Relaxed structures: Fm-3m CaF2(110) on I-42d ZnSnP2(110)

2 cells of CaF2(110) on 1 of ZnSnP2(110), with [1-12] along [1-11]; the film is strained by +4.0% and +3.8% in the plane and −3.4% along its normal. The learned potential PET-MAD placed the film on the substrate, for up to three pairs of terminations. DFT then relaxed up to 6 Å on each side of the interface, with the rest of the substrate held and the rest of the film rigid, and the same atoms of each slab alone.

The strained slab of Fm-3m CaF2(110) alone (20 Ca and 40 F atoms), relaxed in r2SCAN+rVV10:
60
Lattice="6.9057 0 0 -2.3148 6.5062 0 0 0 30.24" pbc="T T F"
F 6.207 0.462 6.784
F 4.088 1.956 6.785
F 1.596 3.715 6.784
F -0.522 5.21 6.785
Ca -0.612 2.835 6.947
Ca 1.684 6.088 6.947
Ca 2.841 2.836 8.543
Ca -1.77 6.089 8.543
F 2.82 0.415 8.654
F 0.566 2.005 8.655
F 5.115 3.668 8.654
F 2.862 5.258 8.655
F 6.28 0.41 10.477
F 4.011 2.011 10.478
Ca -0.614 2.836 10.516
F 1.67 3.663 10.477
F -0.6 5.264 10.478
Ca 1.682 6.089 10.516
F 2.824 0.411 12.339
F 0.558 2.01 12.34
Ca 2.838 2.836 12.34
F 5.12 3.664 12.339
F 2.854 5.263 12.34
Ca -1.772 6.09 12.34
F 6.277 0.411 14.193
F 4.011 2.01 14.193
Ca -0.615 2.836 14.194
F 1.667 3.664 14.193
F -0.599 5.263 14.193
Ca 1.68 6.09 14.194
F 2.824 0.411 16.046
F 0.558 2.01 16.047
Ca 2.838 2.836 16.047
F 5.12 3.664 16.046
F 2.854 5.263 16.047
Ca -1.772 6.09 16.047
F 6.277 0.411 17.9
F 4.011 2.01 17.9
Ca -0.615 2.836 17.901
F 1.667 3.664 17.9
F -0.599 5.263 17.9
Ca 1.68 6.09 17.901
Ca 2.839 2.837 19.722
Ca -1.771 6.09 19.722
F 2.83 0.409 19.765
F 0.56 2.012 19.764
F 5.126 3.662 19.765
F 2.856 5.265 19.764
F 6.27 0.414 21.585
F 4.019 2.005 21.584
F 1.66 3.667 21.585
F -0.592 5.258 21.584
Ca -0.614 2.834 21.704
Ca 1.681 6.087 21.704
Ca 2.842 2.835 23.29
Ca -1.769 6.088 23.29
F 2.755 0.463 23.472
F 0.64 1.957 23.472
F 5.051 3.716 23.472
F 2.935 5.21 23.472
